Relaxed surfaces of TaNb6W3 (P21/m)

Miller indices refer to the conventional cell with roughly a = 8.0 Å, b = 4.6 Å, c = 9.8 Å, beta = 105.4°. A slab's termination, or an adsorbate's site, needn't be the most stable one. Unless it was free, the lattice is the bulk crystal's, which may come from another functional.

A (10-2) slab (36 Nb, 6 Ta and 18 W atoms), relaxed in r2SCAN:
60
Lattice="4.5895 0 0 0 16.3677 0 0 0 26.474" pbc="T T F"
Nb 3.442 3.403 7.514
Nb 3.442 6.542 7.513
Nb 3.442 9.976 7.52
Nb 3.442 13.118 7.547
Nb 3.442 16.269 7.521
Nb 1.147 1.668 7.553
W 1.147 4.983 7.627
Ta 1.147 8.247 7.55
W 1.147 11.509 7.64
W 1.147 14.716 7.618
Ta 3.442 1.677 9.75
Nb 3.442 8.235 9.74
Nb 1.147 3.369 9.771
W 3.442 4.957 9.768
Nb 1.147 6.579 9.819
Nb 1.147 9.885 9.81
W 3.442 11.504 9.798
Nb 1.147 13.137 9.802
W 3.442 14.767 9.78
Nb 1.147 16.349 9.772
Ta 1.147 1.686 12.045
Nb 3.442 3.393 12.082
W 1.147 4.957 12.094
Nb 3.442 6.596 12.111
W 1.147 8.22 12.094
Nb 3.442 9.825 12.099
Nb 1.147 11.497 12.143
Nb 3.442 13.164 12.08
W 1.147 14.786 12.095
Nb 3.442 16.358 12.09
Nb 3.442 1.692 14.331
Nb 1.147 0.025 14.394
Nb 1.147 3.364 14.375
W 3.442 4.969 14.38
Nb 1.147 6.593 14.362
W 3.442 8.232 14.38
Nb 1.147 9.796 14.392
Ta 3.442 11.503 14.429
Nb 1.147 13.198 14.384
W 3.442 14.77 14.379
Nb 3.442 0.052 16.672
W 1.147 1.685 16.676
Nb 3.442 3.304 16.664
Nb 1.147 4.954 16.734
Nb 3.442 6.609 16.655
W 1.147 8.232 16.706
Nb 3.442 9.82 16.703
Ta 1.147 11.512 16.724
Nb 3.442 13.207 16.702
W 1.147 14.79 16.694
W 3.442 1.68 18.834
W 3.442 8.205 18.847
Nb 1.147 0.071 18.927
Ta 3.442 4.942 18.924
Nb 3.442 11.521 18.921
W 3.442 14.841 18.856
Nb 1.147 3.213 18.953
Nb 1.147 6.647 18.961
Nb 1.147 9.786 18.96
Nb 1.147 13.288 18.953

A (10-2) slab (36 Nb, 6 Ta and 18 W atoms), relaxed in r2SCAN:
60
Lattice="4.5895 0 0 0 16.3677 0 0 0 26.4754" pbc="T T F"
Nb 1.147 0.058 7.538
Nb 1.147 3.289 7.527
Nb 1.147 6.441 7.498
Nb 1.147 9.976 7.5
Nb 1.147 13.112 7.548
Nb 3.442 14.765 7.456
W 3.442 4.908 7.625
Ta 3.442 8.208 7.604
W 3.442 11.514 7.628
W 3.442 1.666 7.659
Ta 1.147 8.217 9.699
Nb 1.147 1.657 9.817
Nb 3.442 3.317 9.796
W 1.147 4.942 9.773
Nb 3.442 6.528 9.794
Nb 3.442 9.92 9.789
W 1.147 11.495 9.779
Nb 3.442 13.133 9.799
W 1.147 14.754 9.761
Nb 3.442 16.349 9.789
Ta 3.442 1.665 12.138
Nb 1.147 3.376 12.094
W 3.442 4.95 12.104
Nb 1.147 6.568 12.12
Nb 3.442 8.22 12.053
Nb 1.147 9.88 12.093
W 3.442 11.492 12.097
Nb 1.147 13.124 12.073
W 3.442 14.75 12.082
Nb 1.147 16.318 12.082
Ta 1.147 1.672 14.338
Nb 3.442 3.386 14.394
W 1.147 4.954 14.394
Nb 3.442 6.58 14.402
W 1.147 8.212 14.378
Nb 3.442 9.824 14.382
Nb 1.147 11.484 14.422
Nb 3.442 13.137 14.355
W 1.147 14.754 14.371
Nb 3.442 16.328 14.381
Nb 1.147 0.019 16.68
Nb 3.442 1.679 16.659
Nb 1.147 3.356 16.686
W 3.442 4.951 16.714
Nb 1.147 6.572 16.677
W 3.442 8.209 16.697
Nb 1.147 9.784 16.686
Nb 1.147 13.177 16.681
W 3.442 14.763 16.703
Ta 3.442 11.488 16.776
W 1.147 1.67 18.817
W 1.147 8.19 18.847
Nb 3.442 0.047 18.948
Nb 3.442 3.278 18.938
Nb 3.442 6.593 18.927
Ta 1.147 11.496 18.871
W 1.147 14.796 18.85
Nb 1.147 4.94 19.019
Nb 3.442 9.728 18.975
Nb 3.442 13.263 18.977

A (010) slab (36 Nb, 6 Ta and 18 W atoms), relaxed in r2SCAN:
60
Lattice="7.9758 0 0 -2.5805 9.4402 0 0 0 26.3738" pbc="T T F"
Nb 3.355 0.91 7.501
Nb 0.677 1.89 7.469
Nb 5.913 2.748 7.481
Nb 0.796 4.775 7.472
Ta 6.049 5.633 7.532
Nb 3.326 6.631 7.484
Nb -1.89 8.516 7.495
W 3.352 3.784 7.596
W 0.738 7.55 7.586
W 3.386 9.434 7.605
W 1.995 0.006 9.731
Nb 7.303 0.922 9.745
W 4.667 1.883 9.737
Nb 2.048 2.819 9.74
Ta -0.644 3.786 9.695
Nb 4.646 4.696 9.748
W 2.037 5.665 9.734
Nb -0.561 6.641 9.75
Nb 4.737 7.531 9.734
Nb 2.055 8.506 9.775
Nb 3.34 0.933 12.049
Nb 0.656 1.91 12.036
Nb 5.95 2.787 12.041
W 3.358 3.777 12.046
Nb 0.762 4.744 12.04
Nb 3.344 6.619 12.05
Nb -1.898 8.517 12.049
Ta 6.053 5.636 12.054
W 0.726 7.553 12.051
W 3.399 9.437 12.056
W 1.996 0.003 14.318
Nb 7.293 0.923 14.325
W 4.669 1.887 14.323
Nb 2.051 2.821 14.324
Ta -0.658 3.805 14.32
Nb 4.633 4.696 14.334
W 2.037 5.663 14.328
Nb -0.554 6.654 14.333
Nb 4.739 7.53 14.338
Nb 2.055 8.507 14.325
Nb 3.341 0.935 16.599
Nb 0.659 1.909 16.64
Nb 5.956 2.799 16.624
W 3.358 3.776 16.64
Nb 0.749 4.744 16.626
Nb 3.348 6.621 16.634
W 0.728 7.557 16.637
Nb -1.908 8.518 16.629
W 3.4 9.434 16.643
Ta 6.04 5.654 16.679
W 2.009 0.006 18.768
W 4.657 1.89 18.788
Ta -0.654 3.808 18.842
W 2.043 5.656 18.777
Nb 7.285 0.924 18.879
Nb 2.069 2.809 18.89
Nb 4.6 4.665 18.901
Nb -0.518 6.692 18.892
Nb 4.719 7.55 18.905
Nb 2.041 8.53 18.873

A (10-1) slab (24 Nb, 4 Ta and 12 W atoms), relaxed in r2SCAN:
40
Lattice="4.5895 0 0 0 10.8732 0 0 0 27.9888" pbc="T T F"
Nb 1.147 1.863 7.665
Nb 1.147 7.396 7.698
Nb 3.442 0.262 8.185
W 3.442 5.919 8.265
Nb 1.147 4.535 8.764
W 1.147 9.867 8.912
Ta 3.442 2.888 9.324
Nb 3.442 8.36 9.5
Nb 1.147 1.408 10.205
W 1.147 6.916 10.217
Nb 3.442 5.463 10.838
W 3.442 10.851 10.866
Ta 1.147 3.921 11.524
Nb 1.147 9.374 11.594
Nb 3.442 2.412 12.261
W 3.442 7.91 12.285
W 1.147 0.98 12.948
Nb 1.147 6.428 12.965
Nb 3.442 4.901 13.606
Nb 3.442 10.394 13.636
Nb 1.147 3.438 14.353
Nb 1.147 8.93 14.383
W 3.442 1.978 15.041
Nb 3.442 7.403 15.024
Nb 1.147 0.546 15.728
W 1.147 5.922 15.704
Nb 3.442 4.457 16.395
Ta 3.442 9.91 16.465
W 1.147 2.98 17.123
Nb 1.147 8.368 17.151
Nb 3.442 1.55 17.784
W 3.442 6.915 17.772
Nb 1.147 5.471 18.489
Ta 1.147 0.07 18.665
W 3.442 3.964 19.077
Nb 3.442 9.296 19.224
W 1.147 7.912 19.723
Nb 1.147 2.696 19.803
Nb 3.442 1.095 20.323
Nb 3.442 6.435 20.291

A (113) slab (60 Nb, 10 Ta and 30 W atoms), relaxed in r2SCAN:
100
Lattice="9.202 0 0 -4.5715 16.2453 0 0 0 24.263" pbc="T T F"
Nb 1.034 0.012 7.515
Nb 3.455 4.838 7.517
Nb 5.715 9.686 7.533
Nb -1.167 11.365 7.531
Nb -3.535 12.971 7.496
Ta 3.455 1.595 7.57
Nb 1.066 3.293 7.563
Nb 5.814 3.251 7.572
Nb 1.104 6.517 7.576
Nb 5.782 6.481 7.568
Nb 1.156 9.7 7.564
Nb 1.202 12.966 7.555
Ta -1.156 14.641 7.585
Nb 1.236 16.241 7.558
W 8.032 1.639 7.676
W -1.163 4.875 7.659
W -1.151 8.09 7.667
W 3.439 8.102 7.66
W 3.458 11.353 7.661
W 3.466 14.62 7.683
Nb 1.15 1.604 9.8
W 5.736 1.621 9.818
Nb 3.468 3.242 9.823
W 1.146 4.863 9.806
W 5.743 4.863 9.82
Nb -1.15 6.48 9.847
Nb 3.434 6.473 9.795
W 1.145 8.11 9.822
Nb 5.74 8.123 9.835
Nb -1.124 9.729 9.824
Nb 3.415 9.729 9.798
W 1.146 11.362 9.796
Ta 5.754 11.377 9.809
Nb -1.101 12.986 9.828
Nb 3.418 12.989 9.815
Ta -3.424 14.599 9.79
W 1.152 14.618 9.799
Nb 3.481 -0.001 9.852
Nb 8.004 0.015 9.854
Nb 8.025 3.258 9.86
Nb 5.73 0.005 12.135
W 3.45 1.627 12.117
W 8.041 1.61 12.146
Nb 1.127 3.237 12.108
Nb 5.762 3.233 12.128
Nb 3.438 4.894 12.128
Nb 1.1 6.486 12.095
Nb 5.796 6.472 12.144
Ta 3.442 8.14 12.143
Nb 1.098 9.748 12.098
Ta 3.478 11.343 12.12
W -1.145 11.372 12.107
Nb 1.124 13.011 12.119
W -1.137 14.622 12.109
Nb 3.482 14.589 12.135
Nb 1.163 0 12.155
W -1.145 4.861 12.154
W -1.137 8.111 12.156
Nb 5.821 9.734 12.165
Nb -3.383 12.997 12.168
W 5.755 1.616 14.445
Nb 3.487 3.223 14.409
Nb 8.01 3.238 14.411
Nb -1.182 6.497 14.435
Nb 3.501 6.493 14.448
Nb -1.159 9.754 14.439
Nb 1.179 11.36 14.428
W 5.774 11.372 14.441
Nb -1.132 13.003 14.416
W 1.177 14.619 14.443
Nb -1.105 16.225 14.403
Nb 3.451 16.241 14.44
Nb 1.139 1.634 14.463
Ta 1.142 4.884 14.473
W 5.767 4.865 14.464
Ta 1.166 8.106 14.454
W 5.774 8.12 14.467
Nb 3.505 9.754 14.465
Nb 3.485 13.01 14.468
W -3.428 14.619 14.457
W 3.459 1.599 16.587
W 3.453 4.862 16.58
W 3.461 8.129 16.602
W -1.131 11.392 16.596
W 3.481 11.38 16.603
W -1.12 14.607 16.604
Ta 8.036 1.643 16.693
Nb 1.255 3.225 16.748
Nb 5.684 3.242 16.705
Ta -1.127 4.842 16.678
Nb 5.718 6.516 16.708
Nb -1.115 8.118 16.732
Nb 1.204 9.796 16.73
Nb 5.764 9.783 16.699
Nb -3.386 12.966 16.687
Nb 1.137 13.002 16.695
Nb 3.464 14.644 16.746
Nb -3.348 16.189 16.699
Nb 1.106 16.232 16.691
Nb 1.252 6.512 16.767

A (31-1) slab (60 Nb, 10 Ta and 30 W atoms), relaxed in r2SCAN:
100
Lattice="10.8092 0 0 -3.0591 13.8969 0 0 0 24.2082" pbc="T T F"
Nb 5.39 0.081 7.486
Nb 8.389 1.455 7.533
Nb 1.433 8.241 7.544
Nb 6.811 8.348 7.49
Nb 4.793 12.5 7.538
Nb -0.635 12.581 7.496
Nb 0.525 2.818 7.561
Nb 3.414 4.192 7.564
Nb 6.313 5.545 7.564
W 0.953 5.551 7.64
Nb -1.516 6.888 7.554
W 3.866 6.934 7.64
Nb 4.321 9.647 7.559
Ta -1.047 9.705 7.559
Ta 1.829 11.099 7.576
Nb 7.249 11.132 7.553
W 0.02 0.007 7.674
W 2.968 1.377 7.658
W 5.905 2.774 7.655
W 8.833 4.197 7.654
Nb 1.463 0.698 9.817
Ta 6.868 0.676 9.788
Nb 4.401 2.111 9.785
Nb 9.8 2.089 9.811
W 1.948 3.476 9.796
Nb 7.342 3.511 9.781
Nb -0.511 4.887 9.799
W 4.88 4.866 9.797
Nb 2.432 6.259 9.817
W 7.807 6.269 9.789
W -0.059 7.643 9.782
Nb 5.343 7.645 9.815
W 2.879 9.025 9.786
Nb 8.262 9.009 9.815
Nb 0.418 10.37 9.827
W 5.818 10.406 9.786
Nb -2.034 11.791 9.778
Nb 3.373 11.752 9.82
Ta 0.908 13.176 9.765
Nb 6.295 13.164 9.827
Nb 8.383 1.31 12.144
Nb 2.985 1.362 12.088
Nb 0.494 2.74 12.122
Ta 5.916 2.756 12.089
Nb 3.404 4.181 12.086
Ta 8.791 4.164 12.119
Nb 0.913 5.559 12.12
Nb 6.324 5.61 12.064
Nb -1.539 6.998 12.066
W 3.881 6.953 12.1
W 6.82 8.338 12.111
Nb 1.435 8.354 12.077
W -1.053 9.715 12.113
Nb 4.372 9.722 12.094
W 1.891 11.103 12.096
Nb 7.276 11.095 12.114
Nb -0.597 12.463 12.131
W 4.827 12.48 12.097
Nb 2.377 13.82 12.142
W -3.042 13.865 12.108
Nb 1.466 0.662 14.391
W 6.899 0.652 14.419
Nb 4.409 2.033 14.409
W 9.827 2.054 14.411
W 1.949 3.444 14.412
Nb 7.365 3.41 14.428
Nb -0.503 4.81 14.423
Nb 4.906 4.831 14.397
Nb 2.435 6.223 14.391
Ta 7.838 6.244 14.42
Ta -0.07 7.641 14.443
Nb 5.353 7.654 14.381
Nb 2.872 9.026 14.43
Nb 8.274 9.066 14.388
Nb 0.421 10.448 14.381
W 5.83 10.412 14.422
W -2.04 11.793 14.422
Nb 3.385 11.808 14.393
W 0.897 13.174 14.426
Nb 6.305 13.172 14.393
W 0.93 5.543 16.55
W 3.877 6.913 16.535
W 2.944 1.37 16.568
Nb 8.393 1.376 16.644
Nb 0.483 2.728 16.644
W 5.874 2.724 16.554
Nb 3.373 4.103 16.647
W 8.802 4.147 16.553
Ta -0.99 9.719 16.632
Ta 1.885 11.113 16.649
Nb 7.326 11.171 16.649
W -3.028 13.884 16.569
Nb 5.414 0.033 16.655
Nb 6.318 5.465 16.675
Nb -1.492 6.84 16.722
Nb 1.473 8.237 16.712
Nb 6.855 8.317 16.67
Nb 4.398 9.685 16.655
Nb 4.836 12.47 16.718
Nb -0.595 12.577 16.664

A (100) slab (24 Nb, 4 Ta and 12 W atoms), relaxed in r2SCAN with the first 18 atoms held:
40
Lattice="4.5895 0 0 0 9.7865 0 0 0 30.2422" pbc="T T F"
Nb 1.147 2.121 12.047
W 3.442 7.032 12.056
Nb 3.442 4.286 12.791
W 1.147 9.207 12.82
Nb 1.147 6.488 13.525
W 3.442 1.587 13.588
Nb 3.442 8.67 14.289
Nb 1.147 3.779 14.378
Nb 1.147 1.035 15.099
Ta 3.442 5.947 15.144
Nb 3.442 3.171 15.932
Ta 1.147 8.045 15.888
Nb 3.442 0.427 16.653
Nb 1.147 5.323 16.742
W 1.147 2.619 17.443
Nb 3.442 7.505 17.506
W 3.442 4.785 18.211
Nb 1.147 9.706 18.24
Ta 3.442 3.828 7.705
Nb 3.442 1.091 8.295
Ta 1.147 5.818 8.384
Nb 1.147 3.126 9.046
Nb 3.442 8.215 8.965
W 1.147 0.494 9.749
Nb 3.442 5.4 9.814
W 3.442 2.644 10.503
Nb 1.147 7.614 10.506
W 1.147 4.853 11.275
Nb 3.442 9.768 11.288
Nb 3.442 2.068 18.96
W 1.147 6.951 19.012
Nb 1.147 4.233 19.716
W 3.442 9.127 19.788
W 1.147 1.535 20.525
Nb 3.442 6.377 20.521
W 3.442 3.695 21.236
Nb 1.147 8.463 21.173
Nb 3.442 1.008 21.83
Nb 1.147 5.679 22.052
Nb 1.147 3.165 22.58

A (110) slab (36 Nb, 6 Ta and 18 W atoms), relaxed in r2SCAN:
60
Lattice="9.202 0 0 -2.2366 9.5275 0 0 0 26.6556" pbc="T T F"
Nb 3.57 5.378 7.736
Nb -1.105 8.381 8.022
W 3.561 8.163 8.131
Nb 1.202 1.464 8.31
Nb 5.739 1.421 8.368
Ta 1.117 4.335 8.662
W 5.769 4.28 8.756
Nb 1.289 7.115 9.019
Nb 5.754 7.059 9.029
W 3.451 0.28 9.415
W 8.076 0.29 9.392
Nb 8.003 3.032 9.695
Nb 3.499 3.085 9.741
Ta -1.076 5.927 9.987
W 3.489 5.893 10.238
Nb 3.512 8.713 10.641
Nb -1.062 8.762 10.601
Nb 1.163 2.013 10.926
W 5.768 1.956 10.946
Nb 5.754 4.741 11.333
Nb 1.205 4.805 11.372
W 1.199 7.584 11.754
Nb 5.839 7.559 11.785
Nb 8.042 0.863 12.142
Nb 3.478 0.863 12.17
Ta 8.063 3.708 12.524
W 3.491 3.655 12.552
Nb -1.062 6.495 12.944
Nb 3.47 6.456 12.95
W -1.075 9.261 13.295
W 3.515 9.257 13.36
Nb 1.206 2.534 13.706
Nb 5.738 2.495 13.712
W 1.185 5.336 14.103
Ta 5.815 5.282 14.132
Nb 1.199 8.127 14.486
Nb 5.837 8.127 14.514
W 3.477 1.406 14.901
Nb 8.039 1.432 14.871
Nb 3.472 4.185 15.284
Nb 8.124 4.249 15.323
W -1.092 7.034 15.71
Nb 3.514 6.977 15.729
Nb 1.165 0.277 16.014
Nb 5.738 0.228 16.054
W 1.187 3.097 16.418
Ta 5.752 3.063 16.669
Nb 1.178 5.905 16.914
Nb 5.875 5.958 16.961
W 1.225 8.71 17.241
W 5.802 8.7 17.263
Nb 3.387 1.875 17.636
Nb 8.124 1.931 17.626
W -1.092 4.71 17.899
Ta 3.559 4.655 17.994
Nb 3.474 7.526 18.346
Nb -1.063 7.569 18.288
W 1.115 0.828 18.525
Nb 5.781 0.609 18.634
Nb 1.107 3.613 18.92

A (20-1) slab (36 Nb, 6 Ta and 18 W atoms), relaxed in r2SCAN:
60
Lattice="4.5895 0 0 0 19.089 0 0 0 26.6237" pbc="T T F"
Nb 3.442 5.452 7.704
Nb 3.442 8.31 7.957
W 1.147 17.921 8.144
Nb 1.147 1.51 8.312
Nb 3.442 10.963 8.354
W 1.147 4.318 8.695
Ta 3.442 13.839 8.707
Nb 3.442 16.686 8.917
Nb 1.147 7.069 9.027
W 3.442 0.255 9.367
W 1.147 9.811 9.412
Nb 3.442 3.145 9.651
Nb 1.147 12.549 9.735
Ta 1.147 15.437 9.922
W 3.442 5.967 10.205
Nb 3.442 8.755 10.613
Nb 1.147 18.288 10.615
Nb 1.147 1.986 10.929
W 3.442 11.525 10.917
Nb 1.147 4.812 11.31
Nb 3.442 14.267 11.356
Nb 3.442 17.066 11.689
W 1.147 7.613 11.781
Nb 3.442 0.809 12.147
Nb 1.147 10.427 12.16
Ta 3.442 3.684 12.538
W 1.147 13.198 12.513
Nb 3.442 6.522 12.921
Nb 1.147 15.956 12.926
W 3.442 9.284 13.307
W 1.147 18.761 13.317
Nb 1.147 2.435 13.703
Nb 3.442 12.09 13.698
Ta 1.147 5.272 14.086
W 3.442 14.848 14.111
Nb 1.147 8.147 14.476
Nb 3.442 17.618 14.464
W 3.442 1.344 14.843
Nb 1.147 10.979 14.935
Nb 3.442 4.144 15.314
Nb 1.147 13.778 15.268
Nb 3.442 6.971 15.695
W 1.147 16.52 15.707
Nb 1.147 0.202 16.011
Nb 3.442 9.757 16.008
W 1.147 2.99 16.419
Ta 3.442 12.608 16.702
Nb 3.442 15.496 16.888
Nb 1.147 5.811 16.972
W 3.442 18.235 17.212
W 1.147 8.701 17.256
Nb 3.442 1.888 17.596
Nb 1.147 11.36 17.706
W 3.442 4.639 17.929
Ta 1.147 14.206 17.916
Nb 3.442 7.447 18.311
Nb 1.147 17.083 18.27
W 3.442 10.125 18.48
Nb 1.147 0.646 18.667
Nb 1.147 3.505 18.92

A (111) slab (36 Nb, 6 Ta and 18 W atoms), relaxed in r2SCAN:
60
Lattice="9.202 0 0 0.0524 10.8091 0 0 0 24.6507" pbc="T T F"
Nb 3.436 3.845 7.74
Nb 3.566 9.368 7.735
Nb 8.03 9.384 7.724
W 8.13 3.843 7.873
Nb 1.15 2.274 8.204
Ta 1.206 7.741 8.248
Nb 5.786 2.37 8.252
W 5.784 7.915 8.317
Nb 7.98 6.428 8.807
Nb 3.573 6.446 8.877
W 3.478 1.011 8.953
W 8.045 1.015 8.967
Ta 1.165 4.882 9.372
W 5.783 4.856 9.471
Nb 1.23 10.296 9.512
Nb 5.786 10.336 9.569
W 3.488 8.86 10.244
Nb 3.501 3.436 10.282
Nb 8.047 3.42 10.291
Nb 8.118 8.846 10.25
W 5.76 1.982 10.946
Nb 1.243 7.366 10.943
Nb 5.758 7.392 10.919
Nb 1.168 1.973 10.956
W 3.488 5.905 11.612
Ta 8.095 5.895 11.619
Nb 3.47 0.495 11.662
Nb 8.045 0.487 11.658
Nb 1.233 4.439 12.337
Nb 5.733 4.432 12.314
W 1.226 9.825 12.316
W 5.791 9.856 12.335
W 3.477 2.967 13.039
Ta 8.072 2.977 13.032
Nb 3.495 8.376 12.988
Nb 8.122 8.385 12.992
Nb 1.208 1.479 13.731
Nb 5.723 1.506 13.707
W 1.205 6.89 13.704
Nb 5.798 6.899 13.695
W 3.477 0.011 14.407
Nb 8.05 0.026 14.401
Nb 3.464 5.435 14.369
Nb 8.12 5.452 14.36
Nb 1.231 9.345 15.082
Nb 5.788 9.385 15.139
W 1.183 4.016 15.18
Ta 5.8 3.989 15.279
W 3.487 7.861 15.698
W 8.122 7.856 15.684
Nb 3.392 2.425 15.774
Nb 8.188 2.444 15.844
W 1.182 0.957 16.333
Ta 5.759 1.13 16.403
Nb 1.179 6.501 16.398
Nb 5.816 6.597 16.446
W 8.038 5.029 16.778
Nb 3.529 5.026 16.911
Nb 3.452 10.313 16.916
Nb 8.19 10.297 16.927
